Relaxed structures: C2/c YNbO4(010) on P42/mnm TiO2(100)

2 cells of YNbO4(010) on 4 of TiO2(100), with [101] along [01-1]; the film is strained by +3.4% and −1.8% in the plane and −0.2% along its normal. The learned potential PET-MAD placed the film on the substrate, for up to three pairs of terminations. DFT then relaxed up to 6 Å on each side of the interface, with the rest of the substrate held and the rest of the film rigid, and the same atoms of each slab alone.

The interface (16 Nb, 128 O, 32 Ti and 16 Y atoms), relaxed in r2SCAN+rVV10:
192
Lattice="2.9574 4.5875 0 -8.8722 4.5875 0 0 0 53.76" pbc="T T F"
O -2.959 1.715 6.898
O -0.002 1.715 6.898
O -5.917 6.302 6.898
O -2.959 6.302 6.898
Ti -1.482 2.211 7.873
Ti -7.397 6.798 7.873
Ti -4.44 6.799 7.873
Ti -1.482 6.798 7.873
O -5.912 3.413 8.655
O -2.955 3.413 8.655
O 0.003 3.413 8.655
O -5.912 8 8.655
O -1.478 1.005 9.241
O -7.393 5.592 9.241
O -4.435 5.592 9.241
O -1.478 5.592 9.241
Ti -5.925 4.555 10.114
Ti -2.967 4.555 10.114
Ti -0.01 4.555 10.114
Ti -5.925 9.142 10.114
O -4.437 3.74 11.009
O -1.479 3.74 11.009
O 1.478 3.74 11.009
O -4.437 8.327 11.009
O 0.001 1.45 11.523
O -5.914 6.037 11.523
O -2.957 6.037 11.523
O 0 6.037 11.523
Ti -4.436 2.294 12.428
Ti -1.479 2.294 12.428
Ti 1.479 2.294 12.428
Ti -4.436 6.881 12.428
O -5.915 3.192 13.326
O -2.957 3.192 13.326
O 0 3.192 13.326
O -5.915 7.779 13.326
O -1.479 0.898 13.824
O -7.394 5.485 13.824
O -4.436 5.485 13.824
O -1.479 5.485 13.824
Ti 0 0 14.722
Ti -5.915 4.588 14.722
Ti -2.957 4.588 14.722
Ti 0 4.588 14.722
O -4.436 3.69 15.62
O -1.479 3.69 15.62
O 1.479 3.689 15.62
O -4.436 8.277 15.62
O 0 1.396 16.117
O -5.915 5.983 16.117
O -2.957 5.983 16.117
O 0 5.983 16.117
Ti -4.436 2.294 17.015
Ti -1.479 2.294 17.015
Ti 1.479 2.294 17.015
Ti -4.436 6.881 17.015
O -5.915 3.192 17.913
O -2.957 3.192 17.913
O 0 3.192 17.913
O -5.915 7.779 17.913
O -1.479 0.898 18.411
O -7.394 5.485 18.411
O -4.436 5.485 18.411
O -1.479 5.485 18.411
Ti 0 0 19.309
Ti -5.915 4.588 19.309
Ti -2.957 4.588 19.309
Ti 0 4.588 19.309
O -4.449 3.711 20.208
O -1.475 3.719 20.178
O 1.487 3.704 20.205
O -4.432 8.259 20.203
O 0.044 1.414 20.703
O -0.037 6.038 20.707
O -5.91 5.947 20.755
O -2.958 5.98 20.756
Ti -1.493 2.263 21.605
Ti -4.398 2.4 21.644
Ti -7.374 6.794 21.622
Ti -4.374 6.873 21.597
O -5.936 7.829 22.419
O -5.944 3.238 22.507
O -2.926 3.303 22.476
O 0.039 3.251 22.489
O -1.453 0.988 22.877
O -1.458 5.642 23.067
O -7.358 5.591 23.181
O -4.476 5.59 23.176
Ti 0.009 4.555 23.773
Ti -5.812 9.034 23.787
Ti -2.941 4.718 23.876
Ti -5.856 4.46 24.115
O -4.371 3.551 24.715
O -4.57 8.039 24.701
O -1.336 3.86 24.811
O 1.571 4.306 24.88
O -3.056 5.358 25.718
O -2.771 1.794 25.88
O -6.176 4.971 25.934
O 0.726 2.301 26.003
Nb -2.883 3.482 26.529
Y -3.601 7.222 26.77
Y 0.747 4.491 26.928
Nb -7.295 5.924 27.208
O -4.418 3.23 27.632
O -1.37 3.821 27.67
O -0.132 0.498 27.82
O -5.58 6.736 27.809
O -6.663 4.226 28.518
O -3.37 5.662 28.541
O 0.965 2.875 28.6
O -2.386 1.434 28.658
Nb -4.937 4.82 29.244
Nb -0.81 2.298 29.296
Y -1.42 5.87 29.611
Y -5.802 8.163 29.616
O -4.369 3.453 30.371
O -1.354 3.695 30.396
O -0.033 1.127 30.503
O -5.691 6.003 30.464
O 1.48 3.426 31.338
O -2.956 5.72 31.338
O 0.188 6.013 31.338
O -4.248 8.307 31.338
Y -2.862 3.573 32.217
Y -7.298 5.867 32.217
Nb 0.835 4.72 32.498
Nb -3.601 7.014 32.498
O -0.466 0.763 33.277
O -4.902 3.057 33.277
O -0.825 4.093 33.279
O -5.261 6.386 33.279
O -2.684 1.911 33.991
O 1.393 2.944 33.989
O -7.12 4.205 33.991
O -3.043 5.238 33.989
Nb -1.383 5.865 34.768
Nb -5.819 8.159 34.768
Y -0.644 2.426 35.05
Y -5.08 4.72 35.05
O -0.738 4.573 35.93
O 2.408 4.865 35.928
O -5.174 6.867 35.93
O -2.028 7.159 35.928
O -2.216 2.28 36.788
O 0.927 2.572 36.789
O -6.652 4.573 36.788
O -3.509 4.866 36.789
Y 0.835 4.72 37.668
Y -3.601 7.014 37.668
Nb -2.862 3.573 37.948
Nb -7.298 5.867 37.948
O -0.085 0.652 38.729
O -4.521 2.946 38.729
O -1.205 4.204 38.727
O -5.641 6.498 38.727
O -2.304 1.797 39.439
O 1.013 3.058 39.441
O -6.74 4.091 39.439
O -3.423 5.351 39.441
Nb -0.644 2.424 40.218
Nb -5.08 4.718 40.218
Y -1.383 5.867 40.5
Y -5.819 8.16 40.5
O 0.001 1.133 41.38
O -4.435 3.426 41.38
O -1.289 3.719 41.378
O -5.725 6.012 41.378
O 1.483 3.419 42.273
O -2.953 5.713 42.273
O 0.185 6.019 42.271
O -4.251 8.313 42.271
Y -2.861 3.572 43.119
Y -7.297 5.866 43.119
Nb 0.834 4.72 43.421
Nb -3.602 7.013 43.421
O -0.439 0.769 44.142
O -4.875 3.063 44.142
O -0.852 4.085 44.142
O -5.288 6.379 44.142
O -2.636 1.837 44.983
O 1.348 3.018 44.985
O -7.072 4.131 44.983
O -3.088 5.312 44.985
Y -0.644 2.428 45.833
Y -5.08 4.722 45.833
Nb -1.383 5.869 45.774
Nb -5.819 8.163 45.774
O -0.247 0.441 46.829
O -4.684 2.735 46.829
O -1.034 4.42 46.829
O -5.47 6.714 46.829

The strained slab of C2/c YNbO4(010) alone (16 Nb, 64 O and 16 Y atoms), relaxed in r2SCAN+rVV10:
96
Lattice="2.9574 4.5875 0 -8.8722 4.5875 0 0 0 34.56" pbc="T T F"
O -2.494 2.137 6.821
O 1.244 2.733 6.82
O -6.931 4.431 6.821
O -3.193 5.027 6.82
Y 0.853 4.729 7.798
Y -3.583 7.022 7.798
Nb -2.844 3.582 7.875
Nb -7.28 5.876 7.875
O -0.123 0.74 8.659
O -4.559 3.034 8.659
O -1.129 4.129 8.66
O -5.565 6.423 8.66
O -2.321 1.802 9.501
O 1.069 3.067 9.5
O -6.757 4.096 9.501
O -3.367 5.36 9.5
Nb -0.626 2.434 10.212
Nb -5.062 4.728 10.212
Y -1.365 5.874 10.52
Y -5.801 8.168 10.52
O 0.018 1.135 11.369
O -4.418 3.429 11.369
O -1.27 3.733 11.37
O -5.706 6.026 11.37
O -2.751 1.433 12.26
O 1.498 3.434 12.26
O -7.188 3.727 12.26
O -2.938 5.728 12.26
Y -2.844 3.581 13.139
Y -7.28 5.875 13.139
Nb 0.853 4.727 13.42
Nb -3.583 7.021 13.42
O -0.448 0.771 14.198
O -4.884 3.065 14.198
O -0.807 4.1 14.2
O -5.243 6.394 14.2
O -2.666 1.918 14.912
O 1.411 2.951 14.911
O -7.102 4.212 14.912
O -3.025 5.245 14.911
Nb -1.365 5.872 15.689
Nb -5.801 8.166 15.689
Y -0.626 2.433 15.971
Y -5.062 4.727 15.971
O -0.532 0.285 16.85
O -4.968 2.579 16.85
O -0.72 4.581 16.851
O -5.156 6.874 16.851
O -2.198 2.287 17.71
O 0.945 2.58 17.71
O -6.634 4.581 17.71
O -3.491 4.874 17.71
Y 0.853 4.728 18.589
Y -3.583 7.021 18.589
Nb -2.844 3.58 18.87
Nb -7.28 5.874 18.87
O -1.187 4.211 19.648
O -5.623 6.505 19.648
O -0.067 0.659 19.65
O -4.503 2.953 19.65
O -2.286 1.804 20.361
O 1.031 3.065 20.363
O -6.722 4.098 20.361
O -3.405 5.359 20.363
Nb -0.626 2.432 21.139
Nb -5.062 4.725 21.139
Y -1.365 5.874 21.421
Y -5.801 8.168 21.421
O 0.019 1.14 22.301
O -4.417 3.434 22.301
O -1.271 3.726 22.3
O -5.707 6.02 22.3
O -2.754 1.439 23.193
O 1.501 3.426 23.194
O -7.19 3.733 23.193
O -2.935 5.72 23.194
Y -2.843 3.58 24.04
Y -7.279 5.874 24.04
Nb 0.852 4.727 24.342
Nb -3.584 7.021 24.342
O -0.421 0.776 25.064
O -4.857 3.07 25.064
O -0.834 4.093 25.064
O -5.27 6.386 25.064
O -2.618 1.844 25.905
O 1.366 3.025 25.906
O -7.054 4.138 25.905
O -3.07 5.319 25.906
Nb -1.365 5.877 26.696
Nb -5.801 8.171 26.696
Y -0.626 2.436 26.755
Y -5.062 4.729 26.755
O -0.23 0.448 27.75
O -4.666 2.742 27.75
O -1.016 4.427 27.751
O -5.452 6.721 27.751
